Relaxed structures from a DFT study of CF2 adsorbed on bare Cu(111)

They can include metastable forms and reference structures, such as a clean host or a free molecule. Learned potentials proposed many of the starting structures, and made any amorphous part.

A slab (CCu64F2), relaxed in r2SCAN+rVV10 with the first 32 atoms held:
67
Lattice="10.07 0 0 -5.035 8.7209 0 0 0 23" pbc="T T F"
Cu 0 1.454 5
Cu 2.518 1.454 5
Cu 5.035 1.454 5
Cu 7.553 1.454 5
Cu -1.259 3.634 5
Cu 1.259 3.634 5
Cu 3.776 3.634 5
Cu 6.294 3.634 5
Cu -2.518 5.814 5
Cu 0 5.814 5
Cu 2.518 5.814 5
Cu 5.035 5.814 5
Cu -3.776 7.994 5
Cu -1.259 7.994 5
Cu 1.259 7.994 5
Cu 3.776 7.994 5
Cu 1.259 0.727 7.056
Cu 3.776 0.727 7.056
Cu 6.294 0.727 7.056
Cu 8.811 0.727 7.056
Cu 0 2.907 7.056
Cu 2.518 2.907 7.056
Cu 5.035 2.907 7.056
Cu 7.553 2.907 7.056
Cu -1.259 5.087 7.056
Cu 1.259 5.087 7.056
Cu 3.776 5.087 7.056
Cu 6.294 5.087 7.056
Cu -2.518 7.267 7.056
Cu 0 7.267 7.056
Cu 2.518 7.267 7.056
Cu 5.035 7.267 7.056
Cu 2.494 0.008 9.109
Cu 4.98 0.011 9.122
Cu 7.51 0.027 9.092
Cu 10.031 0.022 9.088
Cu 1.225 2.193 9.094
Cu 3.744 2.199 9.098
Cu 6.255 2.203 9.098
Cu 8.767 2.203 9.092
Cu -0.037 4.376 9.092
Cu 2.486 4.379 9.1
Cu 5.003 4.379 9.098
Cu 7.515 4.403 9.123
Cu -1.291 6.56 9.091
Cu 1.227 6.565 9.093
Cu 3.748 6.563 9.094
Cu 6.276 6.558 9.109
Cu -0.056 1.49 11.121
Cu 2.478 1.483 11.121
Cu 4.991 1.476 11.139
Cu 7.502 1.483 11.133
Cu 1.23 3.643 11.125
Cu -1.3 3.652 11.122
Cu 3.741 3.655 11.132
Cu 6.253 3.662 11.139
Cu 0.017 5.804 11.092
Cu 2.495 5.835 11.125
Cu 4.99 5.834 11.121
Cu 1.222 8.021 11.121
Cu 3.716 8.025 11.121
Cu -3.877 8.053 11.095
Cu -2.549 5.845 11.229
Cu -1.3 8.008 11.228
C -1.945 6.943 12.781
F -1.028 6.412 13.606
F -2.869 7.473 13.598

A slab (CCu64F2), relaxed in rev-vdW-DF2 with the first 32 atoms held:
67
Lattice="10.204 0 0 -5.102 8.8369 0 0 0 23.3059" pbc="T T F"
Cu 0 1.473 5.066
Cu 2.551 1.473 5.066
Cu 5.102 1.473 5.066
Cu 7.653 1.473 5.066
Cu -1.276 3.682 5.066
Cu 1.276 3.682 5.066
Cu 3.826 3.682 5.066
Cu 6.378 3.682 5.066
Cu -2.551 5.891 5.066
Cu 0 5.891 5.066
Cu 2.551 5.891 5.066
Cu 5.102 5.891 5.066
Cu -3.826 8.1 5.066
Cu -1.276 8.1 5.066
Cu 1.276 8.1 5.066
Cu 3.826 8.1 5.066
Cu 1.276 0.737 7.15
Cu 3.826 0.737 7.15
Cu 6.378 0.737 7.15
Cu 8.928 0.737 7.15
Cu 0 2.946 7.15
Cu 2.551 2.946 7.15
Cu 5.102 2.946 7.15
Cu 7.653 2.946 7.15
Cu -1.276 5.155 7.15
Cu 1.276 5.155 7.15
Cu 3.826 5.155 7.15
Cu 6.378 5.155 7.15
Cu -2.551 7.364 7.15
Cu 0 7.364 7.15
Cu 2.552 7.364 7.15
Cu 5.102 7.364 7.15
Cu 2.533 0.004 9.228
Cu 5.047 0.007 9.245
Cu 7.612 0.026 9.21
Cu 10.165 0.022 9.202
Cu 1.245 2.22 9.212
Cu 3.798 2.226 9.217
Cu 6.341 2.231 9.217
Cu 8.886 2.232 9.211
Cu -0.034 4.43 9.208
Cu 2.523 4.434 9.218
Cu 5.073 4.435 9.217
Cu 7.619 4.463 9.246
Cu -1.306 6.645 9.214
Cu 3.801 6.649 9.212
Cu 6.365 6.641 9.229
Cu 1.249 6.652 9.208
Cu 0.028 5.875 11.225
Cu -3.929 8.159 11.23
Cu -0.053 1.508 11.268
Cu 2.517 1.498 11.268
Cu 5.062 1.491 11.287
Cu 7.606 1.5 11.28
Cu -1.311 3.699 11.269
Cu 1.253 3.687 11.272
Cu 3.797 3.699 11.281
Cu 6.341 3.708 11.287
Cu 2.536 5.909 11.272
Cu 5.063 5.908 11.268
Cu 1.243 8.123 11.269
Cu 3.769 8.129 11.268
Cu -2.579 5.92 11.393
Cu -1.314 8.111 11.393
C -1.967 7.027 12.954
F -1.043 6.493 13.787
F -2.898 7.565 13.777

A slab (CCu64F2), relaxed in vdW-DF2 with the first 32 atoms held:
67
Lattice="10.6168 0 0 -5.3084 9.1944 0 0 0 24.2489" pbc="T T F"
Cu 0 1.533 5.271
Cu 2.655 1.533 5.271
Cu 5.308 1.533 5.271
Cu 7.963 1.533 5.271
Cu -1.327 3.831 5.271
Cu 1.327 3.831 5.271
Cu 3.981 3.831 5.271
Cu 6.636 3.831 5.271
Cu -2.655 6.13 5.271
Cu 0 6.13 5.271
Cu 2.655 6.13 5.271
Cu 5.308 6.13 5.271
Cu -3.981 8.428 5.271
Cu -1.327 8.428 5.271
Cu 1.327 8.428 5.271
Cu 3.981 8.428 5.271
Cu 1.327 0.766 7.439
Cu 3.981 0.766 7.439
Cu 6.636 0.766 7.439
Cu 9.289 0.766 7.439
Cu 0 3.065 7.439
Cu 2.655 3.065 7.439
Cu 5.308 3.065 7.439
Cu 7.963 3.065 7.439
Cu -1.327 5.363 7.439
Cu 1.327 5.363 7.439
Cu 3.981 5.363 7.439
Cu 6.636 5.363 7.439
Cu -2.655 7.662 7.439
Cu 0 7.662 7.439
Cu 2.655 7.662 7.439
Cu 5.308 7.662 7.439
Cu 7.926 0.024 9.577
Cu 10.579 0.022 9.559
Cu 1.306 2.303 9.581
Cu 3.963 2.309 9.586
Cu 6.606 2.316 9.586
Cu 9.251 2.318 9.577
Cu -2.679 4.647 9.629
Cu -0.026 4.596 9.57
Cu 2.638 4.607 9.587
Cu 5.29 4.608 9.586
Cu -3.975 6.903 9.608
Cu -1.346 6.907 9.601
Cu 1.315 6.919 9.57
Cu 3.967 6.912 9.581
Cu -2.658 9.185 9.608
Cu -0.055 9.191 9.629
Cu 2.635 1.55 11.725
Cu 5.284 1.544 11.748
Cu -0.048 1.571 11.73
Cu 7.927 1.553 11.741
Cu -1.346 3.837 11.729
Cu 1.33 3.815 11.736
Cu 3.97 3.838 11.744
Cu 6.613 3.847 11.749
Cu 0.09 6.078 11.656
Cu 2.669 6.136 11.736
Cu 5.284 6.138 11.725
Cu 1.313 8.442 11.729
Cu -4.115 8.506 11.664
Cu 3.924 8.451 11.73
Cu -2.68 6.121 11.904
Cu -1.332 8.455 11.904
C -2.021 7.298 13.456
F -1.084 6.755 14.308
F -2.969 7.848 14.293
